Relaxed structures from a DFT study of these cases:
- a Ge dangling bond (backed by two Ge and one O) with added F near the interface of Al2O3 on Ge(001)
- a Ge dangling bond (backed by two Ge and one O) near the interface of Al2O3 on Ge(001)

They can include metastable forms and reference structures, such as a clean host or a free molecule. Learned potentials proposed many of the starting structures, and made any amorphous part.

A periodic cell (Al52FGe96H4O90, charge +1), relaxed in HSE06:
243
Lattice="11.3521 0 0 0 11.3521 0 0.9681 0.4424 29.8057" pbc="T T T"
O 8.516 8.759 0.076
Ge 4.964 10.599 0.383
Ge 2.036 1.979 0.513
Ge 4.371 4.249 0.473
Ge 7.449 1.443 0.653
Ge 10.573 4.91 0.7
Ge 1.056 6.572 0.787
Ge 7.446 7.47 0.803
Ge 9.861 9.729 0.849
Ge 3.33 0.348 1.88
Ge 5.957 2.956 1.9
Ge 0.277 3.073 1.893
Ge 3.056 5.771 1.93
Ge 5.779 8.815 1.91
Ge 8.83 5.879 2.079
Ge 0.221 8.5 2.053
Ge 8.75 0.091 2.155
Ge 1.736 10.153 3.19
Ge 10.258 1.592 3.349
Ge 7.321 4.435 3.349
Ge 4.45 7.28 3.305
Ge 1.734 4.353 3.433
Ge 4.617 1.624 3.485
Ge 7.267 10.029 3.466
Ge 10.169 7.257 3.598
Ge 0.339 0.174 4.732
Ge 3.065 8.714 4.729
Ge 8.785 3.006 4.759
Ge 5.918 5.883 4.761
Ge 5.963 0.152 4.888
Ge 3.149 3.006 4.86
Ge 0.303 5.782 4.857
Ge 8.687 8.668 4.884
Ge 10.134 10.162 6.121
Ge 1.711 1.591 6.222
Ge 7.391 1.599 6.246
Ge 10.205 4.391 6.233
Ge 4.534 4.473 6.242
Ge 1.686 7.295 6.219
Ge 4.506 10.058 6.221
Ge 7.328 7.226 6.288
Ge 11.47 8.684 7.508
Ge 3.17 0.203 7.613
Ge 5.962 3.025 7.646
Ge 8.812 0.192 7.66
Ge 0.272 2.99 7.654
Ge 8.809 5.812 7.662
Ge 3.106 5.871 7.672
Ge 5.935 8.683 7.683
Ge 1.354 10.401 8.714
Ge 4.571 1.581 9.1
Ge 10.209 1.606 9.099
Ge 1.707 4.407 9.082
Ge 7.446 4.354 9.077
Ge 4.654 7.146 9.093
Ge 10.213 7.252 9.101
Ge 7.4 10.089 9.078
F 2.187 8.972 9.646
Ge 6.038 0.185 10.521
Ge 11.617 0.216 10.525
Ge 3.102 2.955 10.507
Ge 8.813 2.977 10.546
Ge 6.069 5.757 10.488
Ge 11.673 5.831 10.53
Ge 8.781 8.649 10.523
Ge 3.462 8.283 10.869
Ge 4.589 4.368 11.838
Ge 10.276 4.359 11.949
Ge 4.583 10.133 11.926
Ge 10.245 10.085 11.879
Ge 1.715 1.538 12.005
Ge 7.465 1.553 12.028
Ge 7.378 7.205 11.97
Ge 1.713 7.146 12.117
Ge 5.956 3.018 13.326
Ge 8.855 5.775 13.341
Ge 5.911 8.656 13.344
Ge 3.215 5.676 13.357
Ge 11.654 8.764 13.371
Ge 3.137 11.43 13.417
Ge 8.989 11.5 13.422
Ge 11.562 2.856 13.461
Ge 7.407 10.08 14.623
Ge 4.67 1.475 14.744
Ge 1.805 4.246 14.706
Ge 10.22 7.299 14.7
Ge 7.466 4.32 14.783
Ge 4.496 7.193 14.784
Ge 1.656 10.143 14.945
Ge 10.136 1.627 15.163
Ge 11.79 5.872 15.856
Ge 6.479 0.477 15.991
Ge 6.289 6.054 16.014
Ge 3.12 2.74 16.148
Ge 8.584 8.558 16.057
Ge 2.79 8.341 16.177
Ge 7.914 2.485 16.397
Ge 0.578 0.434 16.586
O 7.496 7.226 16.676
O 1.525 7.045 16.832
H 11.044 5.215 17.03
O 1.785 1.868 17.121
O 6.379 3.136 17.374
O 9.112 9.491 17.396
H 5.977 11.506 17.387
O 3.606 9.121 17.465
O 3.591 3.524 17.663
O 5.8 5.841 17.731
O 8.707 2.329 18.052
O 11.707 10.967 18.077
O 6.484 9.136 18.2
Al 5.254 4.216 18.413
Al 1.843 3.138 18.595
Al 1 6.74 18.606
Al 6.603 7.343 18.574
Al 4.793 9.168 18.698
O 1.697 5.075 18.808
Al 7.051 2.392 18.984
O 11.411 3.052 18.983
Al 8.366 9.354 19.005
O 5.803 1.232 19.185
O 1.272 8.315 19.18
O 10.757 6.192 19.333
O 8.149 7.563 19.397
Al 11.703 9.764 19.39
Al 9.867 2.214 19.547
O 5.062 7.67 19.582
O 6.59 3.923 19.734
O 4.366 4.773 19.832
O 10.072 9.145 19.843
O 4.461 10.385 19.928
Al 11.198 4.566 20.04
O 7.717 10.639 20.054
O 2.495 3.003 20.236
Al 6.034 11.273 20.22
O 8.114 1.875 20.343
Al 2.711 4.916 20.341
Al 9.794 7.419 20.338
O 10.269 0.69 20.554
O 9.764 3.727 20.679
O 1.363 10.686 20.693
Al 5.621 4.417 21.145
O 2.953 6.567 21.085
Al 3.102 10.468 21.09
O 1.062 4.955 21.279
Al 4.526 7.488 21.274
Al 8.552 11.653 21.353
Al 8.402 3.107 21.607
Al 11.625 0.431 21.652
O 5.655 6.118 21.696
O 11.165 7.357 21.72
O 8.775 6.966 21.821
Al 2.726 2.379 21.882
Al 1.395 6.598 21.93
O 3.453 0.644 22.013
O 3.515 8.982 22.004
O 6.263 11.51 21.989
O 4.563 3.292 22.064
O 6.242 8.5 22.111
O 0.971 1.883 22.324
O 7.257 4.205 22.329
Al 7.072 6.969 22.284
O 8.813 1.662 22.57
O 8.499 10.329 22.675
Al 4.908 0.59 23.061
Al 10.036 7.092 23.058
Al 6.76 9.858 23.107
O 11.273 10.878 23.151
O 2.576 3.238 23.5
O 1.708 6.688 23.589
Al 4.297 3.447 23.812
Al 3.855 9.06 23.759
O 5.113 10.368 23.866
Al 0.895 2.684 24.048
O 7.388 6.428 23.951
Al 9.76 10.24 23.963
Al 7.107 4.575 24.091
O 10.377 5.777 24.232
O 10.005 8.449 24.173
O 4.826 1.816 24.311
Al 8.866 1.826 24.283
O 10.294 2.886 24.42
O 4.43 7.588 24.382
O 5.3 4.762 24.523
O 7.37 2.753 24.552
O 2.589 10.016 24.633
Al 1.045 10.905 24.556
Al 12.12 5.915 24.726
O 7.132 9.106 24.831
O 1.312 1.225 25.049
O 9.028 11.556 24.984
O 0.867 4.23 25.178
Al 9.929 4.387 25.384
Al 4.896 6.331 25.43
Al 7.634 7.456 25.368
O 11.215 10.059 25.578
O 8.151 4.698 25.66
Al 10.714 8.25 25.931
Al 5.172 1.46 26.052
O 12.016 6.98 26.135
O 6.576 11.722 26.168
Al 7.302 3.223 26.305
Al 6.412 9.968 26.256
O 9.039 7.63 26.399
Al 3.24 10.148 26.355
O 3.713 0.58 26.462
O 6.331 6.878 26.466
Al 2.11 1.437 26.746
O 2.75 3.093 26.671
O 3.76 5.875 26.714
Al 8.392 11.664 26.712
O 5.666 2.961 26.814
O 8.517 2.132 26.878
Al 0.901 3.832 26.952
O 10.443 4.048 27.041
O 2.757 8.511 26.957
O 4.872 9.606 26.954
O 1.685 10.969 27.218
Al 2.14 6.839 27.255
O 7.904 9.956 27.313
Al 11.254 10.567 27.421
O 11.925 2.161 27.481
Al 3.436 4.357 27.611
O 10.696 8.904 27.646
O 9.972 11.734 27.574
Al 10.13 2.268 27.746
O 1.758 5.092 27.861
Al 8.969 8.66 27.918
Al 6.38 6.831 28.27
Al 3.878 8.623 28.421
H 5.486 10.593 28.823
O 6.225 5.206 28.887
O 7.992 7.464 28.89
O 2.583 1.36 29.008
O 2.543 7.33 28.959
Al 2.125 11.038 28.98
H 10.95 5.068 29.137
O 5.244 7.804 29.068
O 11.762 10.787 29.291
O 9.576 2.606 29.403
O 3.937 3.781 29.371
O 3.286 9.922 29.452
O 7.274 0.768 29.677

A periodic cell (Al52FGe96H4O90, charge -1), relaxed in HSE06:
243
Lattice="11.3521 0 0 0 11.3521 0 0.9681 0.4424 29.8057" pbc="T T T"
O 8.528 8.743 0.068
Ge 5.008 10.565 0.438
Ge 2.051 1.96 0.522
Ge 4.383 4.237 0.485
Ge 7.459 1.427 0.677
Ge 10.599 4.89 0.744
Ge 1.075 6.556 0.811
Ge 7.464 7.454 0.82
Ge 9.873 9.712 0.864
Ge 3.343 0.32 1.893
Ge 5.967 2.941 1.918
Ge 0.302 3.045 1.926
Ge 3.073 5.75 1.96
Ge 5.838 8.803 1.984
Ge 8.845 5.864 2.1
Ge 0.234 8.483 2.074
Ge 8.772 0.079 2.178
Ge 1.749 10.133 3.221
Ge 4.471 7.261 3.335
Ge 10.283 1.568 3.386
Ge 7.338 4.416 3.367
Ge 4.629 1.599 3.5
Ge 1.761 4.315 3.47
Ge 7.336 10.014 3.541
Ge 10.181 7.241 3.623
Ge 0.352 0.142 4.775
Ge 8.801 2.987 4.788
Ge 5.932 5.853 4.779
Ge 3.077 8.689 4.757
Ge 5.978 0.138 4.915
Ge 3.171 2.959 4.908
Ge 0.316 5.761 4.868
Ge 8.773 8.669 4.975
Ge 1.698 7.255 6.234
Ge 1.732 1.528 6.275
Ge 7.415 1.573 6.282
Ge 4.557 4.444 6.268
Ge 10.219 4.373 6.264
Ge 7.341 7.211 6.292
Ge 4.512 10.057 6.25
Ge 10.261 10.114 6.262
Ge 3.139 0.123 7.697
Ge 8.838 0.162 7.691
Ge 0.279 2.942 7.673
Ge 5.973 3 7.67
Ge 3.118 5.845 7.685
Ge 8.786 5.791 7.677
Ge 0.28 8.648 7.688
Ge 5.943 8.661 7.684
Ge 4.571 1.552 9.105
Ge 10.224 1.572 9.13
Ge 1.704 4.365 9.088
Ge 7.406 4.372 9.106
Ge 4.551 7.249 9.101
Ge 10.171 7.23 9.109
Ge 1.7 10.085 9.087
Ge 7.381 10.089 9.095
F 1.655 7.195 9.15
Ge 11.674 0.16 10.499
Ge 3.087 2.92 10.514
Ge 5.997 5.834 10.463
Ge 11.684 5.854 10.499
Ge 3.07 8.627 10.483
Ge 8.762 8.648 10.534
Ge 6.005 0.166 10.553
Ge 8.81 2.978 10.552
Ge 4.552 4.404 11.812
Ge 10.276 4.371 11.935
Ge 4.495 10.073 11.858
Ge 10.234 10.111 11.877
Ge 1.681 1.524 12.024
Ge 7.437 1.568 12.015
Ge 7.344 7.213 11.974
Ge 1.694 7.28 12.013
Ge 5.93 3.054 13.302
Ge 3.17 5.777 13.271
Ge 8.831 5.77 13.325
Ge 5.86 8.68 13.304
Ge 11.62 8.777 13.375
Ge 3.15 11.434 13.393
Ge 8.953 11.512 13.408
Ge 11.535 2.871 13.46
Ge 1.792 4.309 14.647
Ge 7.356 10.094 14.6
Ge 4.647 1.508 14.722
Ge 10.178 7.311 14.69
Ge 7.447 4.326 14.782
Ge 4.478 7.207 14.758
Ge 1.655 10.162 14.925
Ge 10.13 1.609 15.151
Ge 11.767 5.898 15.833
Ge 6.455 0.51 15.966
Ge 6.259 6.061 16
Ge 8.549 8.578 16.037
Ge 3.098 2.793 16.108
Ge 2.786 8.362 16.158
Ge 7.953 2.473 16.362
Ge 0.58 0.431 16.568
O 7.448 7.253 16.688
O 1.504 7.068 16.826
H 11.051 5.225 17.021
O 1.769 1.901 17.095
O 6.375 3.14 17.386
O 9.097 9.49 17.391
H 5.952 11.507 17.352
O 3.591 9.113 17.479
O 3.574 3.543 17.653
O 5.782 5.844 17.73
O 8.709 2.333 18.052
O 11.713 10.984 18.083
O 6.481 9.158 18.221
Al 5.253 4.216 18.397
Al 6.605 7.349 18.541
Al 1.846 3.138 18.57
Al 0.985 6.75 18.58
Al 4.787 9.172 18.695
O 1.682 5.084 18.811
Al 7.049 2.402 18.965
O 11.414 3.053 18.982
Al 8.351 9.361 18.993
O 5.792 1.256 19.22
O 1.257 8.31 19.199
O 10.748 6.198 19.33
O 8.141 7.568 19.396
Al 11.697 9.77 19.377
Al 9.866 2.22 19.529
O 5.063 7.673 19.578
O 6.604 3.933 19.744
O 4.365 4.766 19.829
O 10.065 9.154 19.84
O 4.46 10.387 19.934
Al 11.203 4.571 20.024
O 7.718 10.645 20.058
O 2.491 3.005 20.228
Al 6.034 11.277 20.218
O 8.115 1.876 20.334
Al 2.706 4.917 20.327
Al 9.786 7.427 20.326
O 10.272 0.698 20.557
O 9.764 3.735 20.67
O 1.363 10.686 20.696
Al 5.618 4.419 21.136
O 2.953 6.564 21.085
Al 3.1 10.467 21.09
O 1.059 4.955 21.278
Al 4.523 7.485 21.261
Al 8.558 11.662 21.344
Al 11.628 0.433 21.65
Al 8.395 3.117 21.586
O 5.649 6.118 21.7
O 11.161 7.362 21.719
O 8.773 6.968 21.819
Al 2.729 2.384 21.873
Al 1.39 6.599 21.919
O 3.45 0.645 22.015
O 3.515 8.981 22.006
O 6.26 11.503 21.994
O 4.567 3.29 22.064
O 6.246 8.501 22.116
O 0.976 1.884 22.326
O 7.262 4.212 22.333
Al 7.071 6.968 22.281
O 8.806 1.674 22.563
O 8.504 10.336 22.674
Al 4.905 0.586 23.06
Al 10.035 7.093 23.053
Al 6.763 9.863 23.102
O 11.279 10.883 23.154
O 2.581 3.238 23.499
O 1.704 6.688 23.581
Al 4.302 3.445 23.811
Al 3.857 9.056 23.762
O 5.112 10.366 23.866
Al 0.903 2.682 24.049
O 7.39 6.43 23.951
Al 9.765 10.242 23.963
Al 7.109 4.577 24.091
O 10.377 5.776 24.229
O 10.004 8.448 24.171
O 4.829 1.813 24.31
Al 8.866 1.829 24.275
O 10.298 2.883 24.416
O 4.427 7.583 24.389
O 5.302 4.761 24.525
O 7.371 2.753 24.551
O 2.59 10.014 24.637
Al 1.049 10.908 24.564
Al 12.12 5.916 24.722
O 7.135 9.107 24.83
O 9.031 11.559 24.979
O 1.319 1.228 25.055
O 0.869 4.23 25.175
Al 9.932 4.383 25.38
Al 4.896 6.328 25.44
Al 7.635 7.457 25.37
O 11.214 10.058 25.577
O 8.155 4.695 25.658
Al 10.71 8.25 25.932
Al 5.177 1.453 26.052
O 12.015 6.98 26.132
O 6.582 11.717 26.165
Al 7.307 3.22 26.305
Al 6.418 9.964 26.261
O 9.039 7.63 26.402
Al 3.242 10.144 26.363
O 3.717 0.578 26.462
O 6.336 6.87 26.466
O 2.75 3.096 26.677
O 3.759 5.87 26.719
Al 8.398 11.661 26.712
Al 2.117 1.438 26.768
O 5.674 2.952 26.809
O 8.521 2.129 26.873
O 4.873 9.597 26.937
Al 0.899 3.831 26.952
O 10.442 4.046 27.036
O 2.753 8.505 26.958
O 1.686 10.967 27.217
Al 2.135 6.836 27.266
O 7.913 9.952 27.31
Al 11.259 10.562 27.431
O 11.923 2.161 27.481
Al 3.429 4.358 27.63
O 10.701 8.899 27.642
O 9.978 11.73 27.567
Al 10.129 2.264 27.755
O 1.751 5.094 27.856
Al 8.975 8.658 27.939
Al 6.388 6.819 28.277
Al 3.872 8.609 28.426
O 6.228 5.194 28.884
O 7.993 7.46 28.897
H 5.542 10.509 28.892
O 2.583 1.359 28.994
O 2.543 7.321 28.968
Al 2.125 11.036 28.987
O 5.242 7.792 29.05
H 10.986 5.05 29.176
O 11.764 10.776 29.291
O 9.572 2.59 29.404
O 3.939 3.776 29.368
O 3.291 9.921 29.433
O 7.294 0.747 29.687

A periodic cell (Al52FGe96H4O90, net moment 1 μB), relaxed in HSE06:
243
Lattice="11.3521 0 0 0 11.3521 0 0.9681 0.4424 29.8057" pbc="T T T"
O 8.527 8.774 0.065
Ge 4.989 10.62 0.381
Ge 2.06 1.999 0.5
Ge 4.386 4.264 0.466
Ge 7.462 1.457 0.653
Ge 10.586 4.926 0.706
Ge 1.068 6.588 0.79
Ge 7.46 7.486 0.807
Ge 9.871 9.743 0.851
Ge 3.341 0.364 1.864
Ge 5.966 2.969 1.898
Ge 0.291 3.076 1.877
Ge 3.069 5.781 1.928
Ge 5.79 8.831 1.907
Ge 8.838 5.892 2.078
Ge 0.231 8.515 2.058
Ge 8.761 0.106 2.158
Ge 1.751 10.174 3.187
Ge 10.275 1.609 3.345
Ge 7.33 4.45 3.346
Ge 4.463 7.294 3.302
Ge 1.74 4.36 3.427
Ge 4.623 1.635 3.481
Ge 7.276 10.042 3.468
Ge 10.176 7.27 3.6
Ge 0.348 0.185 4.727
Ge 8.789 3.012 4.747
Ge 3.066 8.72 4.716
Ge 5.924 5.893 4.758
Ge 5.966 0.163 4.887
Ge 3.155 3.017 4.859
Ge 0.31 5.792 4.855
Ge 8.695 8.682 4.888
Ge 10.145 10.179 6.122
Ge 1.717 1.601 6.224
Ge 7.399 1.612 6.24
Ge 10.206 4.398 6.228
Ge 4.541 4.484 6.242
Ge 1.696 7.308 6.214
Ge 4.505 10.064 6.216
Ge 7.333 7.236 6.291
Ge 11.469 8.685 7.499
Ge 3.17 0.207 7.615
Ge 5.959 3.027 7.639
Ge 8.809 0.198 7.654
Ge 0.27 2.997 7.656
Ge 8.809 5.816 7.665
Ge 3.102 5.871 7.663
Ge 5.934 8.689 7.685
Ge 1.347 10.403 8.713
Ge 4.573 1.589 9.102
Ge 10.205 1.607 9.1
Ge 1.709 4.415 9.083
Ge 7.438 4.356 9.077
Ge 4.648 7.145 9.089
Ge 10.216 7.26 9.101
Ge 7.403 10.098 9.079
F 2.176 8.975 9.654
Ge 6.031 0.182 10.519
Ge 11.609 0.216 10.528
Ge 3.085 2.945 10.498
Ge 8.806 2.977 10.547
Ge 6.058 5.757 10.489
Ge 11.665 5.827 10.529
Ge 8.768 8.643 10.515
Ge 3.457 8.279 10.871
Ge 4.573 4.36 11.833
Ge 4.575 10.131 11.928
Ge 10.231 10.081 11.879
Ge 1.706 1.54 12.012
Ge 7.455 1.551 12.03
Ge 10.267 4.358 11.953
Ge 7.369 7.207 11.971
Ge 1.704 7.142 12.12
Ge 5.944 3.017 13.327
Ge 8.833 5.762 13.336
Ge 5.887 8.637 13.339
Ge 3.197 5.663 13.359
Ge 11.64 8.758 13.376
Ge 3.116 11.417 13.412
Ge 8.968 11.489 13.428
Ge 11.534 2.841 13.463
Ge 7.374 10.067 14.622
Ge 4.651 1.467 14.734
Ge 1.779 4.235 14.706
Ge 10.199 7.285 14.694
Ge 7.469 4.3 14.794
Ge 4.48 7.179 14.789
Ge 1.654 10.131 14.955
Ge 10.12 1.614 15.178
Ge 11.756 5.852 15.857
Ge 6.444 0.461 15.992
Ge 6.276 6.034 16.009
Ge 8.565 8.548 16.05
Ge 3.102 2.73 16.142
Ge 2.77 8.316 16.182
Ge 7.917 2.446 16.399
Ge 0.566 0.412 16.591
O 7.472 7.219 16.685
O 1.484 7.027 16.844
H 11.013 5.193 17.033
O 1.775 1.854 17.13
O 6.376 3.122 17.387
O 9.102 9.472 17.396
H 5.898 11.441 17.357
O 3.585 9.084 17.483
O 3.578 3.513 17.663
O 5.788 5.826 17.732
O 8.702 2.309 18.07
O 11.704 10.952 18.091
O 6.479 9.13 18.21
Al 5.249 4.201 18.41
Al 1.841 3.122 18.593
Al 0.982 6.727 18.605
Al 6.602 7.33 18.559
Al 4.786 9.154 18.698
O 1.682 5.062 18.819
Al 7.046 2.387 18.99
O 11.41 3.037 18.992
Al 8.355 9.344 19.002
O 5.79 1.238 19.21
O 1.26 8.292 19.206
O 10.744 6.177 19.34
O 8.141 7.551 19.399
Al 11.697 9.748 19.396
Al 9.862 2.205 19.549
O 5.063 7.658 19.585
O 6.595 3.923 19.74
O 4.363 4.761 19.833
O 10.063 9.136 19.846
O 4.459 10.375 19.929
Al 11.2 4.554 20.042
O 7.715 10.633 20.055
O 2.493 2.994 20.239
Al 6.032 11.265 20.218
Al 2.707 4.906 20.341
Al 9.786 7.41 20.336
O 8.105 1.868 20.356
O 10.265 0.685 20.562
O 9.763 3.718 20.684
O 1.361 10.677 20.7
Al 5.62 4.413 21.142
O 2.954 6.556 21.088
Al 3.101 10.461 21.091
O 1.059 4.948 21.287
Al 4.522 7.479 21.272
Al 8.547 11.651 21.355
Al 8.4 3.104 21.611
Al 11.625 0.428 21.653
O 5.652 6.112 21.703
O 11.162 7.355 21.719
O 8.774 6.963 21.825
Al 2.73 2.373 21.882
Al 1.392 6.596 21.924
O 3.455 0.638 22.015
O 3.515 8.976 22.005
O 6.265 11.501 21.991
O 4.568 3.285 22.066
O 6.245 8.497 22.114
O 0.975 1.879 22.327
O 7.262 4.207 22.334
Al 7.071 6.965 22.284
O 8.813 1.66 22.577
O 8.502 10.327 22.678
Al 4.912 0.586 23.06
Al 10.037 7.095 23.057
Al 6.763 9.856 23.106
O 11.276 10.88 23.156
O 2.582 3.235 23.5
O 1.708 6.696 23.584
Al 4.302 3.445 23.812
Al 3.857 9.059 23.76
O 5.115 10.366 23.867
Al 0.901 2.685 24.048
O 7.389 6.431 23.954
Al 9.763 10.243 23.965
Al 7.111 4.577 24.093
O 10.38 5.781 24.232
O 10.01 8.451 24.173
O 4.836 1.815 24.309
Al 8.871 1.828 24.288
O 10.299 2.888 24.419
O 4.433 7.587 24.379
O 5.304 4.762 24.524
O 7.376 2.757 24.555
O 2.593 10.022 24.631
Al 1.05 10.911 24.559
Al 12.123 5.921 24.723
O 7.14 9.11 24.831
O 9.035 11.557 24.987
O 1.318 1.231 25.053
O 0.873 4.236 25.172
Al 9.935 4.39 25.381
Al 4.905 6.335 25.43
Al 7.644 7.461 25.369
O 11.222 10.063 25.58
O 8.158 4.702 25.661
Al 10.72 8.257 25.932
Al 5.183 1.463 26.051
O 12.022 6.987 26.131
O 6.587 11.726 26.167
Al 7.311 3.228 26.308
Al 6.423 9.972 26.258
O 9.047 7.638 26.402
Al 3.247 10.156 26.354
O 3.723 0.587 26.458
O 6.34 6.882 26.464
O 2.757 3.105 26.662
O 3.767 5.885 26.71
Al 8.402 11.668 26.718
Al 2.122 1.447 26.755
O 5.676 2.962 26.812
O 8.529 2.137 26.874
Al 0.907 3.841 26.947
O 2.763 8.517 26.949
O 4.88 9.61 26.944
O 10.45 4.055 27.036
O 1.695 10.978 27.216
Al 2.146 6.848 27.254
O 7.915 9.961 27.312
Al 11.267 10.573 27.426
O 11.934 2.171 27.479
Al 3.44 4.369 27.607
O 10.71 8.908 27.646
O 9.984 11.74 27.573
Al 10.14 2.276 27.748
O 1.762 5.103 27.851
Al 8.982 8.67 27.928
Al 6.396 6.839 28.27
Al 3.885 8.627 28.415
H 5.505 10.605 28.826
O 6.251 5.214 28.88
O 8.003 7.476 28.892
O 2.6 1.377 28.989
O 2.551 7.34 28.955
Al 2.138 11.054 28.982
H 10.966 5.097 29.14
O 5.251 7.808 29.055
O 3.954 3.804 29.344
O 11.775 10.799 29.289
O 9.588 2.62 29.399
O 3.299 9.933 29.437
O 7.301 0.781 29.656
